Relaxed structures: Pm-3m CoAl(100) on Fddd TiGe2(111)

12 cells of CoAl(100) on 4 of TiGe2(111), with [01-1] along [2-1-1]; the film is strained by +2.7% and −0.8% in the plane and −0.2% along its normal. The learned potential PET-MAD placed the film on the substrate, for up to three pairs of terminations. DFT then relaxed up to 6 Å on each side of the interface, with the rest of the substrate held and the rest of the film rigid, and the same atoms of each slab alone.

The interface (60 Al, 60 Co, 48 Ge and 24 Ti atoms), relaxed in r2SCAN+rVV10:
192
Lattice="6.2376 4.8769 0 -7.4165 9.7539 0 0 0 38.4" pbc="T T F"
Ge 1.297 2.634 6.884
Ge -2.411 7.51 6.884
Ge 2.562 7.51 6.884
Ge -1.147 12.387 6.884
Ge -0.976 5.349 7.525
Ge 3.997 5.349 7.525
Ge -4.684 10.226 7.525
Ge 0.288 10.226 7.525
Ti -1.128 2.826 7.949
Ti -4.837 7.703 7.949
Ti 0.136 7.703 7.949
Ti -3.572 12.58 7.949
Ti -3.58 4.829 8.836
Ti 1.393 4.829 8.836
Ti -7.288 9.706 8.836
Ti -2.315 9.706 8.836
Ge 1.385 2.206 9.332
Ge -2.323 7.083 9.332
Ge 2.65 7.083 9.332
Ge -1.058 11.96 9.332
Ge -1.131 4.207 10.137
Ge 3.841 4.207 10.137
Ge -4.84 9.084 10.137
Ge 0.133 9.084 10.137
Ge -1.107 1.59 10.486
Ge -4.816 6.467 10.486
Ge 0.157 6.467 10.486
Ge -3.551 11.344 10.486
Ge 1.351 3.561 11.5
Ge -2.357 8.438 11.5
Ge 2.616 8.438 11.5
Ge -1.092 13.315 11.5
Ti -2.367 5.823 11.783
Ti 2.606 5.823 11.783
Ti -6.075 10.7 11.783
Ti -1.102 10.7 11.783
Ti -4.879 7.774 12.73
Ti -3.581 12.636 12.726
Ti -1.171 2.923 12.782
Ti 0.057 7.818 12.767
Ge 5.015 5.218 13.094
Ge -3.659 10.051 13.13
Ge 0.045 5.25 13.151
Ge 1.305 10.086 13.174
Ge 2.488 7.172 13.983
Ge 1.254 2.192 14.06
Ge -2.472 7.129 14.121
Ge -1.158 11.938 14.097
Ge 2.505 4.384 14.312
Ge -6.098 9.273 14.426
Ge -2.45 4.481 14.492
Ge -1.134 9.355 14.632
Ge -3.678 11.439 15.28
Ge 4.937 6.518 15.374
Ge -4.954 6.61 15.376
Ge -0.058 6.612 15.423
Ti 5.01 3.96 15.535
Ti -0.002 3.902 15.573
Ti 1.332 8.797 15.733
Ti -3.625 8.816 15.801
Ti 2.482 5.885 16.265
Ti 1.155 0.973 16.457
Ti -2.357 5.759 16.784
Ti -1.267 10.81 16.912
Ge 3.445 7.909 17.273
Ge -1.645 8.174 17.57
Ge -0.844 13.494 17.605
Ge 0.597 5.19 17.714
Ge 1.336 10.632 17.75
Ge -4.049 11.111 17.715
Ge 3.665 4.297 17.766
Ge 0.005 2.522 17.974
Co -1.319 4.288 18.455
Co 2.429 6.063 18.905
Co 2.115 3.015 18.961
Co 5.283 5.495 18.981
Co -0.604 6.647 19.041
Co -3.272 6.916 19.006
Co 2.5 9.049 19.03
Co -0.205 9.36 19.003
Co -2.885 9.674 19.013
Co -5.746 10.06 19.008
Co -2.546 12.451 18.976
Co 0.148 12.096 19.089
Al 3.962 7.363 20.244
Al 0.719 4.838 20.333
Al 3.568 4.431 20.394
Al -2.077 5.318 20.423
Al 1.081 7.693 20.352
Al -4.504 8.496 20.385
Al -1.383 10.905 20.426
Al -4.157 11.296 20.45
Al 0.47 1.965 20.454
Al -1.725 8.13 20.475
Al 1.39 10.561 20.484
Al -1.044 13.743 20.452
Co 1.994 3.232 21.801
Co -0.799 3.636 21.817
Co 5.115 5.668 21.805
Co 2.336 6.078 21.769
Co -0.466 6.482 21.831
Co 2.645 8.91 21.814
Co -2.626 12.562 21.839
Co -3.278 6.898 21.863
Co -0.147 9.315 21.863
Co -2.949 9.718 21.86
Co -5.731 10.114 21.856
Co 0.172 12.161 21.866
Al 0.433 2.014 23.226
Al 3.551 4.454 23.214
Al 0.768 4.856 23.205
Al -2.029 5.251 23.224
Al 3.881 7.289 23.201
Al 1.098 7.685 23.217
Al -1.703 8.094 23.248
Al -4.509 8.507 23.244
Al 1.414 10.532 23.246
Al -1.388 10.945 23.241
Al -4.19 11.361 23.238
Al -1.073 13.798 23.237
Co 1.998 3.225 24.638
Co -0.797 3.631 24.638
Co 5.117 5.663 24.638
Co 2.322 6.07 24.638
Co -0.474 6.476 24.638
Co -3.269 6.883 24.638
Co 2.645 8.915 24.638
Co -0.151 9.321 24.638
Co -2.946 9.728 24.638
Co -5.742 10.134 24.638
Co 0.173 12.166 24.638
Co -2.623 12.572 24.638
Al 0.439 2.006 26.043
Al 3.558 4.444 26.043
Al 0.762 4.851 26.043
Al -2.033 5.257 26.043
Al 3.881 7.289 26.043
Al 1.085 7.696 26.043
Al -1.71 8.102 26.043
Al -4.506 8.508 26.043
Al 1.409 10.54 26.043
Al -1.387 10.947 26.043
Al -4.182 11.353 26.043
Al -1.063 13.792 26.043
Co 1.999 3.225 27.439
Co -0.796 3.631 27.439
Co 5.118 5.663 27.439
Co 2.322 6.07 27.439
Co -0.473 6.476 27.439
Co -3.269 6.883 27.439
Co 2.646 8.915 27.439
Co -0.15 9.321 27.439
Co -2.945 9.728 27.439
Co -5.741 10.134 27.439
Co 0.174 12.166 27.439
Co -2.622 12.572 27.439
Al 0.438 2.005 28.821
Al 3.557 4.444 28.821
Al 0.762 4.85 28.821
Al -2.034 5.257 28.821
Al 3.881 7.289 28.821
Al 1.085 7.695 28.821
Al -1.71 8.101 28.821
Al -4.506 8.508 28.821
Al 1.408 10.54 28.821
Al -1.387 10.946 28.821
Al -4.183 11.353 28.821
Al -1.064 13.791 28.821
Co 1.998 3.224 30.271
Co -0.798 3.631 30.271
Co 5.117 5.663 30.271
Co 2.321 6.069 30.271
Co -0.474 6.475 30.271
Co -3.27 6.882 30.271
Co 2.644 8.914 30.271
Co -0.151 9.32 30.271
Co -2.947 9.727 30.271
Co -5.742 10.133 30.271
Co 0.172 12.165 30.271
Co -2.623 12.572 30.271
Al 0.438 2.007 31.58
Al 3.557 4.445 31.58
Al 0.761 4.852 31.58
Al -2.034 5.258 31.58
Al 3.88 7.29 31.58
Al 1.084 7.696 31.58
Al -1.711 8.103 31.58
Al -4.507 8.509 31.58
Al 1.408 10.541 31.58
Al -1.388 10.948 31.58
Al -4.183 11.354 31.58
Al -1.064 13.793 31.58

The strained slab of Pm-3m CoAl(100) alone (60 Al and 60 Co atoms), relaxed in r2SCAN+rVV10:
120
Lattice="6.2376 4.8769 0 -7.4165 9.7539 0 0 0 25.6" pbc="T T F"
Co 1.946 3.298 6.592
Co -0.856 3.708 6.587
Co 5.057 5.733 6.591
Co 2.26 6.146 6.591
Co -0.535 6.562 6.592
Co -3.33 6.966 6.594
Co 2.575 8.993 6.591
Co -0.205 9.389 6.592
Co -3.013 9.798 6.591
Co -5.797 10.209 6.593
Co 0.119 12.248 6.59
Co -2.689 12.655 6.591
Al 0.378 2.083 7.829
Al 3.496 4.523 7.837
Al 0.701 4.926 7.829
Al -2.094 5.333 7.827
Al 3.821 7.367 7.828
Al 1.027 7.77 7.838
Al -1.77 8.182 7.836
Al -4.567 8.585 7.84
Al 1.348 10.619 7.833
Al -1.447 11.023 7.823
Al -4.24 11.429 7.836
Al -1.123 13.867 7.833
Co 1.938 3.301 9.293
Co -0.857 3.708 9.292
Co 5.058 5.741 9.293
Co 2.262 6.146 9.293
Co -0.535 6.552 9.293
Co -3.329 6.959 9.294
Co 2.585 8.992 9.293
Co -0.211 9.399 9.294
Co -3.005 9.805 9.294
Co -5.802 10.212 9.294
Co 0.111 12.242 9.294
Co -2.682 12.649 9.294
Al 0.379 2.083 10.664
Al 3.498 4.521 10.665
Al 0.702 4.927 10.664
Al -2.093 5.334 10.664
Al 3.821 7.366 10.664
Al 1.025 7.772 10.665
Al -1.77 8.178 10.665
Al -4.566 8.585 10.665
Al 1.349 10.617 10.665
Al -1.447 11.024 10.665
Al -4.242 11.43 10.665
Al -1.123 13.869 10.665
Co 1.938 3.302 12.079
Co -0.857 3.708 12.079
Co 5.057 5.74 12.079
Co 2.262 6.147 12.079
Co -0.534 6.553 12.079
Co -3.329 6.959 12.079
Co 2.585 8.992 12.079
Co -0.211 9.398 12.079
Co -3.006 9.804 12.079
Co -5.801 10.211 12.079
Co 0.113 12.243 12.079
Co -2.683 12.649 12.079
Al 0.379 2.083 13.484
Al 3.498 4.521 13.484
Al 0.702 4.927 13.484
Al -2.093 5.334 13.484
Al 3.821 7.366 13.484
Al 1.026 7.772 13.484
Al -1.77 8.179 13.484
Al -4.566 8.585 13.484
Al 1.349 10.617 13.484
Al -1.447 11.024 13.484
Al -4.242 11.43 13.484
Al -1.123 13.868 13.484
Co 1.939 3.302 14.88
Co -0.856 3.708 14.88
Co 5.058 5.74 14.88
Co 2.263 6.147 14.88
Co -0.533 6.553 14.88
Co -3.329 6.96 14.88
Co 2.586 8.992 14.88
Co -0.21 9.398 14.88
Co -3.005 9.804 14.88
Co -5.801 10.211 14.88
Co 0.114 12.243 14.88
Co -2.682 12.649 14.88
Al 0.379 2.082 16.262
Al 3.497 4.521 16.262
Al 0.702 4.927 16.262
Al -2.094 5.333 16.262
Al 3.821 7.365 16.262
Al 1.025 7.772 16.262
Al -1.77 8.178 16.262
Al -4.566 8.585 16.262
Al 1.349 10.617 16.262
Al -1.447 11.023 16.262
Al -4.242 11.43 16.262
Al -1.124 13.868 16.262
Co 1.938 3.301 17.712
Co -0.858 3.707 17.712
Co 5.057 5.739 17.712
Co 2.261 6.146 17.712
Co -0.534 6.552 17.712
Co -3.33 6.959 17.712
Co 2.584 8.991 17.712
Co -0.211 9.397 17.712
Co -3.006 9.804 17.712
Co -5.802 10.21 17.712
Co 0.112 12.242 17.712
Co -2.683 12.648 17.712
Al 0.378 2.083 19.021
Al 3.497 4.522 19.021
Al 0.701 4.928 19.021
Al -2.094 5.335 19.021
Al 3.82 7.367 19.021
Al 1.024 7.773 19.021
Al -1.771 8.18 19.021
Al -4.566 8.586 19.021
Al 1.348 10.618 19.021
Al -1.448 11.025 19.021
Al -4.243 11.431 19.021
Al -1.124 13.869 19.021
